Relaxed structures: Pnma NiGe(001) on P63/mmc MoSe2(0001)

5 cells of NiGe(001) on 10 of MoSe2(0001), with [1-20] along [5-4-10]; the film is strained by +3.3% and +0.9% in the plane and −2.5% along its normal. The learned potential PET-MAD placed the film on the substrate, for up to three pairs of terminations. DFT then relaxed up to 6 Å on each side of the interface, with the rest of the substrate held and the rest of the film rigid, and the same atoms of each slab alone.

The strained slab of Pnma NiGe(001) alone (40 Ge and 40 Ni atoms), relaxed in r2SCAN+rVV10:
80
Lattice="-1.655 8.5995 0 -9.9299 -5.733 0 0 0 23.04" pbc="T T F"
Ge -5.055 -1.261 6.46
Ge -1.464 2.898 6.472
Ge -4.5 4.614 6.621
Ge -8.137 0.386 6.707
Ge -10.605 3.072 6.761
Ni -9.216 -3.276 7.241
Ni -5.87 0.821 7.233
Ni -4.506 6.896 7.222
Ni -8.091 2.698 7.266
Ni -2.27 5.003 7.252
Ni -7.081 -1.476 7.627
Ni -1.338 0.847 7.645
Ni -3.497 2.718 7.669
Ni -6.542 5.319 7.668
Ni -10.047 1.105 7.821
Ge -5.949 2.962 8.02
Ge -9.87 -1.223 8.11
Ge -2.427 7.131 8.063
Ge -7.126 -3.77 8.173
Ge -3.62 0.409 8.164
Ge -6.278 -0.054 9.349
Ge -9.939 -3.94 9.355
Ge -8.882 2.327 9.424
Ge -2.585 4.055 9.361
Ge -5.308 6.371 9.362
Ni -8.67 -0.029 9.825
Ni -4.991 4.03 9.843
Ni -6.029 -2.357 9.861
Ni -2.406 1.728 9.863
Ni -11.291 2.338 9.876
Ni -7.836 -4.278 10.497
Ni -10.448 -1.977 10.529
Ni -4.185 -0.246 10.507
Ni -6.78 1.969 10.488
Ni -3.202 6.047 10.463
Ge -8.034 -1.922 11.077
Ge -1.758 -0.199 11.072
Ge -10.697 0.375 11.065
Ge -4.401 2.107 11.085
Ge -7.031 4.339 11.068
Ge -5.32 -1.522 12.1
Ge -7.968 0.771 12.1
Ge -1.679 2.491 12.1
Ge -10.616 3.064 12.1
Ge -4.327 4.784 12.1
Ni -9.184 -3.182 12.674
Ni -2.895 -1.462 12.674
Ni -5.543 0.831 12.674
Ni -8.191 3.124 12.674
Ni -1.902 4.844 12.674
Ni -7.343 -1.149 13.341
Ni -1.054 0.571 13.341
Ni -9.991 1.145 13.341
Ni -3.702 2.865 13.341
Ni -6.35 5.158 13.341
Ge -7.104 -3.494 13.818
Ge -9.752 -1.201 13.818
Ge -3.463 0.519 13.818
Ge -6.111 2.812 13.818
Ge -2.47 6.825 13.818
Ge -9.868 -3.921 15.005
Ge -6.228 0.092 15.005
Ge -8.876 2.385 15.005
Ge -2.587 4.105 15.005
Ge -5.234 6.398 15.005
Ni -5.979 -2.24 15.445
Ni -8.627 0.054 15.445
Ni -2.338 1.774 15.445
Ni -11.274 2.347 15.445
Ni -4.986 4.067 15.445
Ni -7.738 -4.174 16.012
Ni -10.386 -1.88 16.012
Ni -4.097 -0.16 16.012
Ni -6.745 2.133 16.012
Ni -3.104 6.146 16.012
Ge -8.062 -1.92 16.497
Ge -1.773 -0.2 16.497
Ge -10.71 0.373 16.497
Ge -4.42 2.093 16.497
Ge -7.069 4.386 16.497
